Relaxed structures from a DFT study of the aqueous cleavage of the Si-N bond of Si(NHSiH3)(NH2)2-NHSiH3 (a cluster model of silicon nitride) by acid hydrolysis with H3O⁺; 3 further explicit waters

They can include metastable forms and fragments. Learned potentials proposed many of the starting structures.

The reactants' complex (21 H, 4 N, 4 O and 3 Si atoms, charge +1, singlet), relaxed in B3LYP-D4 in a continuum of water:
32
pbc="F F F"
N 0.672 -0.919 -1.744
Si -0.101 -1.175 -0.232
N -1.848 -0.756 -0.612
N 0.537 -0.099 0.903
Si 0.472 -0.213 2.635
N -0.231 -2.744 0.425
Si 1.053 -3.799 0.938
O -1.058 3.094 1.119
O -2.073 1.938 -1.195
O 0.388 1.805 -2.492
O 1.371 2.637 -0.074
H 1.693 -0.958 -1.729
H 0.341 -1.475 -2.535
H -2.475 -0.945 0.182
H -1.963 0.275 -0.844
H 0.912 0.791 0.551
H 1.242 -1.381 3.133
H -0.923 -0.359 3.126
H 1.06 1.031 3.182
H -1.159 -3.173 0.398
H 1.139 -5.004 0.074
H 0.854 -4.25 2.337
H 2.312 -3.025 0.833
H -0.137 3.051 0.767
H -2.231 -1.283 -1.409
H -1.248 4.038 1.226
H -1.811 2.391 -0.358
H -1.28 2.023 -1.77
H 0.68 1.983 -3.399
H 0.505 0.83 -2.342
H 1.146 2.473 -1.021
H 2.16 3.199 -0.075

The products' complex (21 H, 4 N, 4 O and 3 Si atoms, charge +1, singlet), relaxed in B3LYP-D4 in a continuum of water:
32
pbc="F F F"
N -1.917 -0.631 0.403
Si -1.172 0.962 -0.51
N -0.488 2.596 -1.341
N -0.437 -0.018 -1.741
Si -0.765 -1.608 -2.363
N 2.185 -0.734 0.002
Si 2.992 0.579 0.817
O -0.323 -0.011 3.178
O -0.319 1.394 0.835
O 0.371 -2.1 1.591
O -2.696 1.597 -0.746
H -1.189 -1.291 0.729
H -2.422 -0.347 1.251
H 2.802 -1.364 -0.513
H -0.833 2.74 -2.296
H 0.134 0.508 -2.403
H -2.227 -1.876 -2.409
H -0.2 -1.681 -3.73
H -0.155 -2.672 -1.526
H 1.414 -0.466 -0.619
H 2.396 0.822 2.152
H 2.942 1.852 0.05
H 4.409 0.176 0.999
H 0.431 0.312 3.695
H 1.118 -1.708 1.052
H -2.598 -1.167 -0.146
H -0.351 0.878 1.677
H 0.536 2.621 -1.382
H 0.622 -3.014 1.788
H -0.774 3.418 -0.799
H -0.015 -0.859 2.776
H -3.473 1.092 -0.471

An intermediate (21 H, 4 N, 4 O and 3 Si atoms, charge +1, singlet), relaxed in B3LYP-D4 in a continuum of water:
32
pbc="F F F"
N -1.79 1.405 1.604
Si -0.739 0.268 0.349
N -1.438 -1.142 1.087
N -1.479 0.983 -1.049
Si -1.166 2.545 -1.709
N 0.719 1.007 0.911
Si 2.33 0.851 0.296
O 0.483 -0.619 -3.346
O 1.376 -3.084 0.217
O 0.575 -2.297 2.703
O 0.305 -0.901 -0.737
H -2.797 1.276 1.463
H -1.612 2.406 1.472
H -2.284 -1.045 1.645
H -1.514 -1.979 0.51
H -1.87 0.315 -1.715
H 0.114 2.643 -2.466
H -1.099 3.531 -0.601
H -2.263 2.915 -2.639
H 0.641 1.686 1.666
H 2.947 -0.474 0.554
H 3.146 1.876 0.999
H 2.418 1.112 -1.163
H 1.011 -1.317 -3.765
H -1.601 1.207 2.593
H 0.953 0.205 -3.553
H 2.341 -3.064 0.127
H 1.198 -2.915 1.178
H -0.193 -1.854 2.25
H 0.18 -2.976 3.271
H 0.732 -1.76 -0.418
H 0.375 -0.806 -1.733

An intermediate (21 H, 4 N, 4 O and 3 Si atoms, charge +1, singlet), relaxed in B3LYP-D4 in a continuum of water:
32
pbc="F F F"
N -1.553 1.699 1.083
Si -0.616 0.419 -0.237
N -1.666 -0.818 0.449
N -1.152 1.453 -1.527
Si -0.844 1.321 -3.222
N 0.911 0.801 0.612
Si 2.391 1.099 -0.292
O 1.49 -1.356 2.1
O 1.533 -2.77 -0.04
O -0.877 -1.718 2.933
O 0.272 -0.694 -1.266
H -1.447 1.397 2.057
H -2.562 1.768 0.914
H -2.624 -0.544 0.667
H -1.703 -1.685 -0.087
H -1.738 2.251 -1.287
H 0.568 1.579 -3.604
H -1.697 2.327 -3.906
H -1.193 -0.026 -3.75
H 0.817 1.508 1.344
H 3.245 1.952 0.572
H 2.155 1.806 -1.572
H 3.114 -0.164 -0.565
H 0.586 -1.585 2.549
H -1.189 2.656 1.033
H 1.289 -0.479 1.577
H 2.408 -2.91 -0.431
H 1.601 -2.035 1.338
H -1.233 -1.414 2.038
H -1.149 -2.644 3.026
H 1.114 -2.038 -0.57
H -0.25 -1.157 -1.937

An intermediate (21 H, 4 N, 4 O and 3 Si atoms, charge +1, singlet), relaxed in B3LYP-D4 in a continuum of water:
32
pbc="F F F"
N 0.979 -1.045 -0.41
Si -0.101 0.16 0.749
N -1.249 1.275 1.937
N 1.284 0.416 1.754
Si 1.633 1.445 3.106
N -0.357 1.264 -0.596
Si 0.882 2.328 -1.212
O -0.963 -2.875 -2.793
O -1.024 -3.47 -0.138
O -1.221 -1.025 0.996
O -1.434 -0.191 -2.859
H 0.442 -1.382 -1.215
H 1.819 -0.601 -0.796
H -0.965 2.256 2.034
H -1.346 0.888 2.882
H 2.105 -0.134 1.5
H 0.893 1.043 4.333
H 3.088 1.363 3.368
H 1.254 2.854 2.82
H -1.257 1.751 -0.547
H 2.096 1.522 -1.482
H 0.397 2.943 -2.471
H 1.245 3.417 -0.267
H -0.105 -3.043 -3.211
H -2.202 1.298 1.559
H -1.024 0.296 -2.103
H -1.821 -3.993 0.034
H -1.015 -3.318 -1.118
H -1.13 -1.92 0.579
H -1.103 -1.897 -2.867
H 1.301 -1.882 0.088
H -1.102 0.255 -3.653

An intermediate (21 H, 4 N, 4 O and 3 Si atoms, charge +1, singlet), relaxed in B3LYP-D4 in a continuum of water:
32
pbc="F F F"
N -2.725 -0.234 0.715
Si -0.764 -0.274 0.415
N -1.046 -1.091 -1.088
N -0.481 -1.147 1.894
Si 0.157 -0.522 3.375
N 1.213 -0.254 0.013
Si 2.1 -1.795 0.308
O 1.476 1.297 -2.513
O -1.161 0.933 -3.091
O 1.236 2.952 -0.352
O -0.804 1.372 0.542
H -3.23 0.243 -0.04
H -2.938 0.279 1.575
H -1.914 -1.61 -1.212
H -0.295 -1.605 -1.546
H -1.078 -1.968 2.02
H 1.268 0.405 3.046
H 0.663 -1.638 4.211
H -0.838 0.235 4.185
H 1.375 0.103 -0.947
H 3.304 -1.777 -0.555
H 1.226 -2.922 -0.068
H 2.495 -1.839 1.727
H 2.072 1.345 -3.274
H -3.151 -1.161 0.816
H -1.221 0.209 -2.414
H 0.56 1.199 -2.878
H -1.392 0.513 -3.933
H 0.907 3.837 -0.573
H 1.398 2.508 -1.219
H 1.636 0.47 0.607
H -0.046 1.938 0.254

An intermediate (21 H, 4 N, 4 O and 3 Si atoms, charge +1, singlet), relaxed in B3LYP-D4 in a continuum of water:
32
pbc="F F F"
N 0.25 0.526 -2.204
Si 0.016 -0.34 -0.429
N 1.859 -0.055 -0.214
N -0.328 -1.855 -1.166
Si -0.483 -3.483 -0.582
N -0.021 -1.13 1.435
Si -0.115 0.204 2.667
O 2.292 2.714 -0.243
O -0.342 3.328 -0.077
O -0.965 0.807 0.071
O -3.496 0.181 0.602
H -0.653 0.559 -2.69
H 0.54 1.504 -2.096
H 2.293 -0.482 0.611
H 2.383 -0.429 -1.015
H -0.424 -1.818 -2.182
H -1.579 -3.604 0.415
H 0.76 -3.952 0.084
H -0.776 -4.345 -1.749
H 0.727 -1.796 1.671
H 0.817 1.276 2.275
H 0.359 -0.406 3.935
H -1.51 0.638 2.826
H 1.355 3.038 -0.177
H 0.915 0.088 -2.853
H 2.739 3.064 0.542
H -0.717 3.69 -0.893
H -0.637 2.361 -0.048
H 2.084 0.975 -0.173
H -0.892 -1.669 1.525
H -3.901 -0.002 -0.258
H -2.548 0.416 0.391
